Relaxed structures from a DFT study of randomly placed interstitial H atoms in NiSi2 (Fm-3m); 2.9 per 100 lattice sites

They can include metastable forms, forms that only their symmetry keeps from distorting, and reference structures, such as a clean host or a free molecule. Many lattices were held, and may come from another functional. Learned potentials proposed many of the starting structures, and made any amorphous part.

A periodic cell (6 H, 69 Ni and 138 Si atoms), relaxed in PBEsol with the lattice free:
213
Lattice="5.3521 -8.0594 8.061 -10.8112 -8.1502 -2.7062 8.0665 -8.0985 -10.8127" pbc="T T T"
Si -1.407 -14.902 -12.184
Ni -0.099 -16.232 -10.818
Ni -2.707 -13.543 -10.809
Ni 2.646 -13.493 -10.77
Ni 5.345 -10.826 -10.829
Ni 8.049 -8.113 -10.808
Si -1.426 -17.586 -9.489
Si 1.326 -17.529 -9.507
Si -4.135 -14.86 -9.508
Si 1.316 -14.914 -9.502
Si 3.966 -14.915 -9.497
Si -1.37 -12.177 -9.486
Si 1.307 -12.167 -9.453
Si 4.004 -12.16 -9.469
Si 4.022 -9.484 -9.461
Si 6.704 -9.468 -9.49
Si -1.395 -14.886 -9.45
Ni -0.068 -18.908 -8.141
Ni -2.769 -16.237 -8.12
Ni 2.63 -16.215 -8.058
Ni -5.447 -13.545 -8.077
Ni -0.045 -13.523 -8.112
Ni 5.341 -13.522 -8.124
Ni -2.716 -10.838 -8.135
Ni 2.66 -10.814 -8.101
Ni 8.03 -10.807 -8.119
Ni 5.374 -8.151 -8.115
Si 1.285 -20.264 -6.799
Si -1.405 -17.576 -6.774
Si 1.273 -17.575 -6.781
Si 3.989 -17.578 -6.778
Si -4.098 -14.889 -6.758
Si -1.41 -14.874 -6.788
Si 1.296 -14.853 -6.76
Si 3.982 -14.842 -6.782
Si -4.075 -12.189 -6.787
Si -1.391 -12.174 -6.764
Si 1.301 -12.163 -6.78
Si 4.006 -12.166 -6.769
Si 6.674 -12.15 -6.791
Si 9.406 -12.129 -6.779
Si -4.057 -9.476 -6.764
Si -1.39 -9.473 -6.773
Si 1.328 -9.459 -6.761
Si 4.003 -9.452 -6.77
Si 6.713 -9.456 -6.755
Si 4.057 -6.723 -6.789
Si 6.734 -14.894 -6.742
Si -6.819 -12.157 -6.717
H 8.014 -16.129 -5.455
Ni -5.377 -10.835 -5.455
Ni 2.614 -18.922 -5.433
Ni -0.064 -16.208 -5.43
Ni 5.29 -16.192 -5.432
Ni -2.739 -13.528 -5.419
Ni 2.638 -13.489 -5.413
Ni 8.038 -13.433 -5.44
H -8.1 -10.849 -5.419
Ni -0.034 -10.809 -5.427
Ni 5.342 -10.802 -5.42
Ni -2.717 -8.116 -5.414
Ni 2.672 -8.098 -5.421
Si 1.244 -20.296 -4.08
Si 6.694 -20.273 -4.15
Si 3.979 -20.242 -4.088
Si -1.421 -17.559 -4.092
Si 1.296 -17.556 -4.093
Si 3.976 -17.563 -4.102
Si 6.715 -17.506 -4.112
Si 9.352 -17.496 -4.127
Si -4.107 -14.878 -4.098
Si -1.4 -14.866 -4.072
Si 1.298 -14.864 -4.093
Si 6.727 -14.872 -4.129
Si 9.358 -14.859 -4.126
Si 3.994 -14.839 -4.078
Si 12.084 -14.827 -4.105
Si -1.386 -12.175 -4.09
Si -6.799 -12.126 -4.086
Si 1.303 -12.149 -4.067
Si 3.997 -12.149 -4.081
Si 6.704 -12.133 -4.067
Si 9.391 -12.11 -4.09
Si -9.439 -9.515 -4.091
Si -6.775 -9.547 -4.059
Si -1.375 -9.455 -4.068
Si 1.317 -9.452 -4.086
Si 4.012 -9.445 -4.072
Si 6.699 -9.448 -4.081
Si -1.367 -6.767 -4.072
Si 1.332 -6.746 -4.065
Si 4.017 -6.748 -4.067
Si -4.116 -12.146 -4.03
Si -4.09 -9.502 -4.048
Si -4.093 -6.742 -4.032
Si 1.366 -4.022 -4.038
Ni -0.062 -18.869 -2.756
Ni 5.348 -18.88 -2.765
Ni 10.735 -13.475 -2.794
Ni -2.76 -16.206 -2.74
Ni 2.643 -16.199 -2.742
Ni 8.044 -16.169 -2.699
Ni -5.462 -13.581 -2.741
Ni -0.033 -13.522 -2.737
Ni 5.35 -13.493 -2.744
H -5.377 -10.873 -2.684
Ni -8.162 -10.843 -2.665
Ni -2.669 -10.824 -2.731
Ni 2.656 -10.796 -2.725
Ni 8.056 -10.774 -2.716
Ni -5.432 -8.137 -2.744
Ni -0.007 -8.11 -2.728
Ni 5.362 -8.114 -2.722
Ni -2.673 -5.424 -2.715
Ni 2.671 -5.434 -2.703
Si -4.158 -12.109 -1.459
Si 1.244 -20.279 -1.418
Si -1.405 -17.551 -1.392
Si 1.283 -17.55 -1.4
Si 3.995 -17.55 -1.405
Si 6.678 -17.534 -1.408
Si -4.099 -14.863 -1.377
Si -1.411 -14.857 -1.396
Si 1.304 -14.86 -1.38
Si 3.997 -14.844 -1.404
Si 6.688 -14.832 -1.388
Si 9.413 -14.782 -1.37
Si 12.052 -14.789 -1.369
Si -6.766 -12.174 -1.385
Si -1.382 -12.168 -1.375
Si 1.3 -12.156 -1.393
Si 4.012 -12.141 -1.386
Si 6.689 -12.123 -1.395
Si -4.129 -9.494 -1.369
Si -1.379 -9.456 -1.389
Si 1.315 -9.449 -1.371
Si 3.996 -9.435 -1.381
Si 6.714 -9.429 -1.365
Si -4.129 -6.754 -1.385
Si -1.365 -6.764 -1.366
Si 4.014 -6.76 -1.37
Si 1.312 -6.743 -1.366
Si -4.082 -4.116 -1.387
Si -1.368 -4.058 -1.365
Si 1.359 -4.024 -1.377
Si 9.436 -12.163 -1.348
Si -9.486 -9.492 -1.345
Si -6.736 -9.484 -1.348
Si -6.729 -6.795 -1.337
Ni -0.062 -16.2 -0.051
Ni -2.754 -13.502 -0.059
Ni 2.659 -13.493 -0.052
H 10.715 -13.463 -0.051
Ni 5.325 -16.187 -0.045
Ni 7.992 -13.466 -0.043
Ni -5.439 -10.885 0.04
Ni -0.028 -10.805 -0.049
Ni 5.335 -10.772 -0.039
H -5.433 -8.165 0.041
Ni -2.706 -8.12 -0.044
Ni 2.652 -8.102 -0.022
Ni -0.023 -5.396 -0.022
Si -1.448 -17.572 1.327
Si -4.103 -14.852 1.296
Si -1.4 -14.85 1.305
Si 1.288 -14.846 1.294
Si 3.994 -14.83 1.315
Si 6.675 -14.819 1.298
Si -6.809 -12.195 1.332
Si -4.068 -12.179 1.342
Si -1.412 -12.136 1.292
Si 1.316 -12.134 1.31
Si 3.991 -12.128 1.307
Si 6.688 -12.114 1.314
Si 9.417 -12.138 1.269
Si -1.393 -9.469 1.317
Si 1.299 -9.455 1.311
Si -4.133 -9.413 1.282
Si 4.006 -9.428 1.333
Si 6.695 -9.409 1.302
Si -1.397 -6.747 1.311
Si 1.32 -6.734 1.328
Si 4 -6.737 1.328
Si -1.374 -4.068 1.34
Si 1.316 -4.058 1.344
Ni -0.047 -13.474 2.6
Ni 8.046 -10.756 2.608
Ni -0.038 -8.093 2.619
Ni -2.755 -16.156 2.658
Ni -5.44 -13.524 2.673
Ni 5.341 -13.462 2.654
Ni -2.733 -10.8 2.675
Ni 2.646 -10.785 2.661
Ni 5.368 -8.08 2.672
Ni 2.661 -5.406 2.694
Si -4.111 -14.872 4.031
Si -1.385 -14.795 4.022
Si -4.1 -12.15 4.002
Si -1.361 -12.184 4.048
Si 1.272 -12.164 4.023
Si 3.995 -12.12 4.008
Si -1.379 -9.417 4.025
Si 1.294 -9.407 4.033
Si 4.002 -9.429 3.996
Si 4.029 -6.725 4.028
Si 6.751 -9.447 4.057
Si 1.273 -6.774 4.052
Ni -2.794 -13.495 5.363
H -0.05 -13.47 5.359
Ni -0.038 -10.769 5.355
Ni 5.318 -10.764 5.354
Ni 2.698 -8.079 5.357
Si 3.998 -9.429 6.724

A periodic cell (6 H, 69 Ni and 138 Si atoms), relaxed in PBEsol with the lattice free:
213
Lattice="8.0463 8.0468 -5.3552 -10.8112 8.1179 -2.6955 -0.0025 8.1202 13.4948" pbc="T T T"
Si -4.113 14.819 -6.704
Si -1.382 14.859 -6.732
Ni -2.755 13.471 -5.375
Ni -0.047 10.759 -5.33
Si 4.014 6.723 -4.033
Si -1.388 9.422 -4.011
Si 1.314 9.416 -4.021
Si 4.001 9.407 -4.015
Si 6.685 9.402 -4.01
Si -4.074 9.451 -4.037
Si -6.782 12.15 -4.033
Si -4.098 12.133 -4.016
Si -1.396 12.133 -4.032
Si 1.301 12.11 -4.009
Si 3.991 12.098 -4.023
Si -4.101 14.83 -4.028
Si -1.408 14.802 -4.005
Si 1.296 14.795 -4.01
Ni 2.672 5.394 -2.676
Ni -5.365 8.1 -2.678
Ni -0.026 8.075 -2.662
Ni 5.345 8.056 -2.662
Ni -2.728 10.793 -2.68
Ni 2.66 10.757 -2.666
Ni -8.128 10.855 -2.683
Ni -0.053 13.447 -2.662
Ni -5.446 13.493 -2.674
Ni -2.759 16.128 -2.657
H -2.765 18.898 -2.688
H -8.094 8.155 -2.645
Si -6.788 6.789 -1.358
Si -9.429 9.421 -1.371
Si -6.813 9.412 -1.374
Si -4.072 17.566 -1.353
Si -1.351 4.036 -1.342
Si 1.329 4.036 -1.333
Si -4.063 4.052 -1.348
Si -4.06 6.744 -1.331
Si -1.373 6.74 -1.315
Si 1.324 6.729 -1.322
Si 4.009 6.725 -1.307
Si -4.065 9.447 -1.322
Si -1.385 9.437 -1.335
Si 1.319 9.42 -1.315
Si 4 9.405 -1.322
Si 6.733 9.425 -1.287
Si -4.088 12.14 -1.335
Si -1.398 12.125 -1.314
Si 1.309 12.11 -1.333
Si 4.019 12.142 -1.293
Si -6.789 12.151 -1.31
Si -4.108 14.83 -1.307
Si -1.395 14.816 -1.322
Si 1.274 14.818 -1.317
Si -1.451 17.545 -1.325
Ni -2.711 2.699 -0.016
Ni -5.419 5.393 -0.018
Ni -0.018 5.389 0.011
Ni -2.718 8.098 0.017
Ni 2.651 8.064 0.045
Ni 5.31 10.734 0.029
Ni -5.43 10.788 -0.025
Ni -0.036 10.768 0.014
Ni -8.128 13.492 0.042
Ni -2.753 13.475 0.031
Ni 2.596 13.469 0.029
H 5.356 13.515 0.009
Ni -5.445 16.194 0.024
Ni -0.069 16.177 0.017
Ni -8.111 8.116 0.064
Ni -2.784 18.878 0.073
Si -1.356 4.028 1.349
Si -4.063 6.737 1.346
Si 4.026 12.16 1.344
Si 1.341 4.049 1.374
Si -1.36 6.749 1.363
Si 1.316 6.712 1.399
Si 4.02 6.72 1.383
Si -1.374 9.423 1.374
Si 1.311 9.43 1.377
Si 4 9.418 1.391
Si -9.482 9.493 1.382
Si -6.736 9.472 1.394
Si -4.091 9.473 1.385
Si -9.52 12.107 1.415
Si -6.749 12.133 1.389
Si -4.133 12.1 1.418
Si -1.376 12.143 1.354
Si 1.297 12.12 1.377
Si 6.691 12.116 1.351
Si -1.403 14.833 1.377
Si 1.295 14.844 1.371
Si 4.006 14.799 1.354
Si -6.794 14.851 1.382
Si -4.084 14.851 1.371
Si -4.111 17.529 1.394
Si -1.406 17.529 1.368
Si 1.277 17.51 1.382
Si -1.425 20.23 1.395
Ni 0.001 2.68 2.654
Ni -2.697 5.382 2.652
Ni -5.394 8.052 2.705
Ni -0.027 8.08 2.724
Ni -8.098 10.809 2.725
H -5.356 10.789 2.723
Ni -2.666 10.804 2.71
Ni 2.651 10.786 2.715
Ni -5.429 13.548 2.73
Ni -0.04 13.485 2.717
Ni -2.73 16.191 2.73
Ni 2.642 16.177 2.728
Ni -0.066 18.866 2.701
Ni -2.746 21.589 2.745
Ni 5.333 13.465 2.768
Si -6.718 9.485 4.026
Si -4.126 9.516 4.006
Si -4.104 12.125 4.033
Si -9.491 12.15 4.041
Si -1.325 4.041 4.092
Si -4.015 6.723 4.074
Si -1.434 6.704 4.113
Si 1.345 6.751 4.063
Si -1.355 9.449 4.064
Si 1.308 9.441 4.071
Si 4.028 9.449 4.057
Si -1.378 12.148 4.082
Si 1.321 12.145 4.064
Si 3.998 12.113 4.082
Si 6.705 12.127 4.089
Si -6.759 12.158 4.06
Si -1.399 14.829 4.064
Si 1.312 14.826 4.064
Si 3.996 14.835 4.07
Si 6.697 14.804 4.095
Si -6.813 14.894 4.092
Si -4.077 14.85 4.084
Si -6.825 17.528 4.125
Si -4.093 17.539 4.062
Si 1.273 17.549 4.095
Si -1.377 17.56 4.109
Si -4.106 20.247 4.077
Si -1.385 20.211 4.1
Ni 0.031 5.455 5.419
Ni 2.687 8.122 5.379
Ni -2.746 8.184 5.389
Ni -0.008 10.81 5.422
Ni 5.355 10.772 5.437
Ni -8.126 13.492 5.404
Ni -2.738 13.486 5.425
Ni 2.662 13.49 5.42
Ni -0.043 16.136 5.418
H -8.16 16.246 5.418
Ni -5.403 16.202 5.43
Ni 5.345 16.162 5.436
Ni -2.791 18.889 5.424
H -0.03 18.878 5.42
Ni 2.692 18.855 5.428
Ni -5.423 10.829 5.45
Ni -0.068 21.582 5.45
Si -1.412 6.747 6.709
Si -1.383 9.475 6.749
Si -9.442 14.917 6.71
Si -6.808 17.549 6.738
Si -1.355 17.579 6.726
Si 1.266 17.56 6.745
Si 1.367 6.802 6.798
Si 1.357 9.431 6.792
Si -4.064 9.488 6.756
Si 4.021 12.141 6.757
Si -6.77 12.19 6.762
Si -4.085 12.166 6.784
Si -1.37 12.152 6.76
Si 1.314 12.157 6.77
Si -1.397 14.841 6.776
Si 1.314 14.834 6.771
Si 3.998 14.83 6.777
Si 6.711 14.816 6.768
Si -6.799 14.874 6.756
Si -4.081 14.851 6.779
Si 4.003 17.513 6.779
Si -4.098 17.551 6.793
Si -1.394 20.211 6.769
Si 1.271 20.191 6.751
Si -4.105 20.251 6.77
Ni -0.074 8.122 8.092
Ni -2.709 10.83 8.119
Ni 2.672 10.854 8.117
Ni -5.436 13.516 8.136
Ni -0.036 13.501 8.126
Ni 5.352 13.486 8.117
Ni -8.124 16.231 8.117
Ni -2.719 16.212 8.117
Ni 2.646 16.187 8.121
Ni 7.997 16.17 8.138
Ni -5.451 18.907 8.129
Si 1.354 9.429 9.426
Si -4.048 9.456 9.433
Si -1.36 9.473 9.456
Si -6.806 12.124 9.493
Si 4.02 12.146 9.484
Si -4.059 12.183 9.453
Si -1.364 12.151 9.475
Si 1.325 12.159 9.472
Si 1.31 14.847 9.474
Si -9.453 14.902 9.477
Si -6.779 14.898 9.483
Si -4.072 14.857 9.465
Si -1.373 14.865 9.464
Si -6.811 17.535 9.518
Ni -0.001 10.801 10.809
Ni -2.701 13.518 10.816
Si -1.361 9.467 12.14
Si 1.361 9.445 12.182

A periodic cell (6 H, 69 Ni and 138 Si atoms), relaxed in PBEsol with the lattice free:
213
Lattice="-2.7066 -13.4162 0.0227 -10.832 2.6981 -8.0518 5.4438 -2.6668 -13.4466" pbc="T T T"
Ni -5.382 0.025 -21.48
Si -6.744 -6.662 -20.16
Si -4.029 -1.315 -20.153
Si -6.689 -12.026 -20.096
Si -6.704 -9.375 -20.125
Si -6.784 -3.957 -20.137
Ni -5.373 -13.435 -18.773
Ni -8.11 -10.695 -18.842
H -5.382 -10.675 -18.765
Ni -5.38 -7.963 -18.814
Ni -5.35 -2.672 -18.814
Si -4.06 -12.02 -17.482
Si -6.715 -9.405 -17.479
Si -4.093 -9.415 -17.509
Si -6.751 -6.681 -17.455
Si -4.032 -6.674 -17.456
Si -1.339 -6.7 -17.478
Si -6.768 -3.971 -17.482
Si -4.034 -4.014 -17.461
Si -6.781 -1.357 -17.497
Si -4.025 -1.327 -17.455
Si -9.373 -11.974 -17.36
Si -6.753 -12.027 -17.439
Si -1.294 -3.972 -17.431
Si -1.29 -1.363 -17.415
Ni -2.678 -13.346 -16.112
H -8.143 -10.761 -16.128
Ni -5.374 -10.719 -16.057
Ni 0.037 -10.688 -16.109
Ni -8.105 -8.002 -16.119
Ni -2.696 -8.044 -16.132
Ni 0.025 -5.394 -16.145
Ni -5.395 -5.337 -16.111
Ni -8.105 -2.677 -16.073
Ni -2.717 -2.686 -16.093
H 0.015 -2.661 -16.126
Ni -5.398 -0.043 -16.109
Si -1.37 -14.763 -14.795
Si 1.378 -12.053 -14.775
Si -9.44 -12.039 -14.781
Si -6.785 -12.045 -14.772
Si -1.321 -12.039 -14.767
Si -9.434 -9.391 -14.777
Si -6.807 -9.411 -14.798
Si -4.029 -9.372 -14.76
Si -1.34 -9.37 -14.77
Si 1.4 -9.361 -14.77
Si -9.452 -6.701 -14.753
Si -6.745 -6.693 -14.775
Si -4.043 -6.699 -14.781
Si -1.335 -6.691 -14.778
Si 1.384 -6.691 -14.79
Si -6.743 -4.015 -14.763
Si -4.044 -4.016 -14.75
Si -1.289 -3.995 -14.791
Si 1.328 -3.961 -14.822
Si -6.746 -1.332 -14.757
Si -4.042 -1.339 -14.755
Si -1.294 -1.345 -14.801
Si -4.039 -12.066 -14.743
Ni 0.033 -8.03 -13.46
Ni 2.725 -5.329 -13.492
Ni -5.397 -13.406 -13.4
Ni 0.022 -13.392 -13.446
Ni -8.125 -10.724 -13.361
Ni -2.67 -10.708 -13.403
Ni 2.742 -10.715 -13.439
Ni -5.407 -8.04 -13.436
Ni -8.092 -5.356 -13.406
Ni -2.681 -5.364 -13.426
Ni -5.4 -2.679 -13.394
Ni 0.029 -2.657 -13.376
Ni -8.105 0.017 -13.428
Si -1.308 -14.722 -12.069
Si 1.382 -14.738 -12.093
Si -9.484 -12.06 -12.051
Si -6.76 -12.075 -12.064
Si -4.038 -12.054 -12.074
Si -1.328 -12.069 -12.082
Si 1.382 -12.05 -12.096
Si -9.48 -9.381 -12.052
Si -6.747 -9.373 -12.081
Si -4.058 -9.388 -12.092
Si 1.349 -9.362 -12.063
Si -9.452 -6.691 -12.068
Si -6.745 -6.707 -12.082
Si -4.046 -6.694 -12.091
Si -1.295 -6.731 -12.052
Si 1.389 -6.657 -12.05
Si -9.463 -4.013 -12.086
Si -6.754 -4.01 -12.066
Si -4.036 -4.027 -12.079
Si -1.346 -4.002 -12.087
Si 4.054 -4.028 -12.054
Si -9.466 -1.314 -12.088
Si -6.767 -1.329 -12.086
Si -4.047 -1.323 -12.074
Si -1.348 -1.332 -12.078
Si -1.286 -9.341 -12.037
Si 1.434 -4.024 -12.047
Ni 2.749 -8.055 -10.752
H 2.74 -5.306 -10.767
Ni -2.694 -13.397 -10.737
Ni 0.021 -10.768 -10.728
Ni -10.833 -10.72 -10.699
Ni -5.411 -10.721 -10.734
Ni -8.101 -8.038 -10.732
Ni -2.745 -8.05 -10.742
H -0.029 -8.005 -10.715
Ni -5.406 -5.356 -10.735
Ni -10.817 -5.348 -10.738
Ni -0.01 -5.297 -10.733
Ni -8.125 -2.667 -10.74
Ni -2.714 -2.67 -10.73
Ni 2.76 -2.587 -10.721
Ni -5.424 0.012 -10.742
Si -6.765 -12.059 -9.385
Si -4.037 -12.052 -9.396
Si -1.344 -12.06 -9.379
Si 1.405 -12.097 -9.364
Si -12.199 -9.383 -9.365
Si -9.454 -9.383 -9.377
Si -6.762 -9.388 -9.384
Si -4.056 -9.387 -9.383
Si -1.312 -9.362 -9.418
Si 1.343 -9.354 -9.422
Si -1.282 -6.757 -9.443
Si -9.463 -6.694 -9.395
Si -6.758 -6.692 -9.389
Si -4.05 -6.702 -9.399
Si 1.358 -6.707 -9.442
Si -9.477 -4.001 -9.388
Si -6.767 -4.013 -9.4
Si -4.043 -4.023 -9.389
Si -1.352 -4.01 -9.387
Si 1.429 -4.023 -9.425
Si -9.491 -1.317 -9.416
Si -6.763 -1.333 -9.394
Si -4.069 -1.335 -9.4
Si -1.321 -1.339 -9.415
Si 1.364 -1.321 -9.401
Si -9.492 1.358 -9.392
Si -6.768 1.353 -9.391
Ni -10.814 -8.038 -8.079
Ni -5.412 -8.034 -8.056
Ni -2.692 -5.382 -8.061
Ni -8.121 -5.347 -8.053
Ni -5.409 -2.681 -8.056
Ni 0.012 -2.669 -8.055
Ni -10.838 -2.648 -8.067
Ni -8.13 0.002 -8.075
Ni -2.684 0.01 -8.124
Ni -0.03 -13.397 -8.023
Ni -8.11 -10.727 -8.033
Ni -2.702 -10.714 -8.038
Ni 0.017 -8.053 -7.998
Si -6.71 -12.103 -6.657
Si -4.079 -12.089 -6.669
Si -1.345 -12.048 -6.694
Si -9.498 -9.365 -6.658
Si -6.765 -9.381 -6.704
Si -4.051 -9.369 -6.709
Si -1.341 -9.392 -6.689
Si -9.498 -6.712 -6.672
Si -6.77 -6.698 -6.717
Si -4.047 -6.707 -6.71
Si -1.342 -6.699 -6.71
Si 1.381 -6.712 -6.702
Si -9.479 -3.995 -6.717
Si -6.761 -4.014 -6.7
Si -4.059 -4.029 -6.723
Si -1.329 -4.029 -6.727
Si 1.366 -4.016 -6.725
Si -9.471 -1.333 -6.712
Si -6.777 -1.34 -6.721
Si -4.008 -1.303 -6.691
Si -1.37 -1.301 -6.694
Si 1.368 -1.34 -6.712
Si -6.771 1.355 -6.721
Ni -5.401 -10.671 -5.356
Ni -8.082 -8.029 -5.364
Ni -2.697 -8.036 -5.35
Ni -5.408 -5.373 -5.373
Ni 0.024 -5.363 -5.366
Ni -8.116 -2.672 -5.364
Ni -2.697 -2.72 -5.385
Ni -5.445 0.002 -5.413
H -2.716 0.026 -5.405
Ni -2.662 -13.399 -5.35
Ni 0.026 -10.729 -5.342
Si -1.385 -1.301 -4.069
Si -6.767 -12.099 -4.01
Si -4.092 -12.087 -4.045
Si -1.34 -12.065 -3.996
Si -6.768 -9.374 -4.007
Si -4.054 -9.374 -3.999
Si -1.348 -9.392 -4.016
Si -6.767 -6.696 -4.009
Si -4.062 -6.7 -4.019
Si -1.333 -6.698 -4.026
Si -4.052 -4.024 -4.031
Si -1.344 -4.021 -4.034
Si -4.064 -1.298 -4.03
Si 1.364 -1.336 -4.038
Ni -2.704 -10.727 -2.671
Ni -2.693 -5.369 -2.694
Ni 0.002 -2.668 -2.716
Ni -2.678 0.013 -2.659
Si -1.355 -4.003 -1.356
Si -4.05 -12.068 -1.307
Si -1.348 -9.383 -1.331
Si -1.354 -6.707 -1.34
Si -1.344 -1.334 -1.345
